Relaxed surfaces of NiPtO3 (R3c)

Miller indices refer to the conventional cell with roughly a = 5.2 Å, c = 13.8 Å. A slab's termination, or an adsorbate's site, needn't be the most stable one. Unless it was free, the lattice is the bulk crystal's, which may come from another functional.

A (01-12) slab (6 Ni, 18 O and 6 Pt atoms, net moment 0.4 μB), relaxed in r2SCAN+U with the first 10 atoms held:
30
Lattice="5.1359 0 0 0 5.4451 0 0 0 23.9315" pbc="T T F"
O 1.786 1.495 10.84
O 0.782 4.218 10.84
Pt 0 2.371 11.236
Pt 2.568 5.093 11.236
O 4.117 0.772 11.955
O 3.587 3.494 11.955
Ni 2.568 1.956 12.734
Ni 0 4.679 12.734
O 1.801 0.034 13.091
O 0.767 2.757 13.091
O 3.396 0.984 7.054
O 4.305 3.706 7.054
Pt 5.095 1.905 7.426
Pt 2.607 4.627 7.427
O 1.003 0.29 8.06
O 1.562 3.012 8.06
Ni 2.572 1.535 8.925
Ni 5.13 4.258 8.925
O 4.303 2.479 9.445
O 3.398 5.201 9.445
O 3.346 1.836 14.563
O 4.35 4.559 14.568
Pt 5.126 2.72 15.002
Pt 2.564 5.441 15.001
O 1.017 1.122 15.781
O 1.547 3.839 15.782
Ni 2.654 2.283 16.448
Ni 5.018 5.012 16.466
O 3.298 0.421 16.788
O 4.377 3.114 16.795

A (11-20) slab (8 Ni, 24 O and 8 Pt atoms, net moment 2 μB), relaxed in r2SCAN+U:
40
Lattice="5.4451 0 0 0.6009 7.461 0 0 0 23.9614" pbc="T T F"
O 3.183 5.521 7.199
O 0.776 0.748 7.395
O 4.857 3.012 7.414
Pt 4.447 1.141 8.119
Ni 1.252 2.576 8.146
Pt 4.681 4.868 8.115
Ni 1.71 6.4 8.096
O 5.157 6.715 8.838
O 1.204 4.479 8.853
O 2.831 1.879 9.098
O 0.248 1.937 9.782
O 2.452 6.74 9.921
O 3.97 4.489 9.993
Pt 1.81 1.164 10.71
Ni 4.114 2.643 10.707
Pt 2.09 4.879 10.678
Ni 4.416 6.394 10.683
O 3.687 0.758 11.451
O 2.209 3.006 11.463
O 0.495 5.607 11.709
O 3.218 5.608 12.248
O 0.961 0.755 12.514
O 4.934 3.008 12.496
Pt 4.535 1.167 13.253
Ni 1.397 2.64 13.255
Pt 4.815 4.88 13.28
Ni 1.697 6.39 13.279
O 1.244 4.486 13.964
O 5.179 6.742 14.038
O 2.976 1.955 14.176
O 5.551 1.877 14.873
O 3.932 4.486 15.111
O 2.44 6.723 15.121
Pt 1.727 1.152 15.839
Ni 3.975 2.588 15.818
Pt 1.969 4.882 15.852
Ni 4.436 6.403 15.861
O 3.496 0.762 16.559
O 2.14 3.021 16.554
O 0.46 5.519 16.766

A (0001) slab (6 Ni, 18 O and 6 Pt atoms, net moment 1.9 μB), relaxed in r2SCAN+U with the first 12 atoms held:
30
Lattice="5.1359 0 0 -2.568 4.4478 0 0 0 27.4523" pbc="T T F"
Pt 0 0 11.208
Ni 0 2.965 11.677
O 3.587 0.009 12.543
O 0.782 1.337 12.543
O 3.335 3.102 12.543
Pt 2.568 1.483 13.492
Ni 0 0 13.96
O 1.801 0.137 14.826
O 4.117 1.491 14.826
O 1.786 2.82 14.826
Pt 0 2.965 15.775
Ni 2.568 1.483 16.244
Ni 0 0 7.621
O 3.308 0.023 8.002
O 0.933 1.571 8.002
O 3.462 2.854 8.002
Pt 0 2.965 9.008
Ni 2.568 1.483 9.144
O -0.833 1.589 10.259
O 1.608 2.932 10.259
O -0.775 4.375 10.259
O 0.781 1.611 17.125
O -1.564 2.966 17.125
O 0.782 4.319 17.125
Pt 0 0 18.126
Ni 0 2.965 18.481
O -0.68 1.356 19.446
O 1.734 3.181 19.446
O -1.054 4.359 19.446
Pt 2.568 1.483 19.721

A (11-23) slab (10 Ni, 30 O and 10 Pt atoms, net moment 2 μB), relaxed in r2SCAN+U with the first 14 atoms held:
50
Lattice="5.4451 0 0 2.4221 8.5596 0 0 0 25.1822" pbc="T T F"
O 4.218 0.338 10.661
Pt 2.371 0.87 11.357
Ni 4.378 6.465 11.587
O 2.456 7 12.242
O 0.772 1.473 12.448
Pt 5.093 3.181 12.476
O 1.495 4.057 12.462
Ni 4.679 0.217 12.706
O 3.494 1.951 12.68
O 5.179 7.931 12.693
O 4.218 4.961 12.899
Pt 2.371 5.493 13.596
Ni 1.956 2.528 13.825
O 5.479 3.063 14.481
Ni 6.556 6.104 7.481
O 4.709 6.367 7.819
O 2.983 0.797 7.954
O 3.816 3.421 8.023
O 0.528 1.254 8.072
Pt 2.018 2.499 8.181
Ni 3.906 8.142 8.195
O 6.493 4.341 8.288
O 2.145 7.362 8.305
Pt 4.709 4.818 9.139
Ni 4.425 1.7 9.151
O 2.495 2.418 10.087
O 3.897 8.022 10.212
O 3.141 5.391 10.258
Pt 2.07 7.111 10.27
O 5.161 3.262 10.42
Ni 1.584 4.174 10.468
O 5.905 5.893 10.461
O 4.503 0.138 14.713
O 6.231 6.096 14.699
Pt 5.101 7.8 14.71
O 2.777 3.999 14.889
Ni 4.65 4.798 14.913
O 3.495 6.58 14.906
O 1.779 1.014 15.13
Pt 5.393 1.542 15.907
Ni 7.488 7.249 16.006
O 5.371 7.584 16.749
O 3.714 1.982 16.899
O 4.393 4.75 16.875
O 0.313 0.044 17.177
Ni 2.153 0.775 17.162
Pt 2.728 3.672 17.172
O 1.134 2.484 17.294
Pt 5.744 5.846 17.565
O 1.793 5.016 18.193
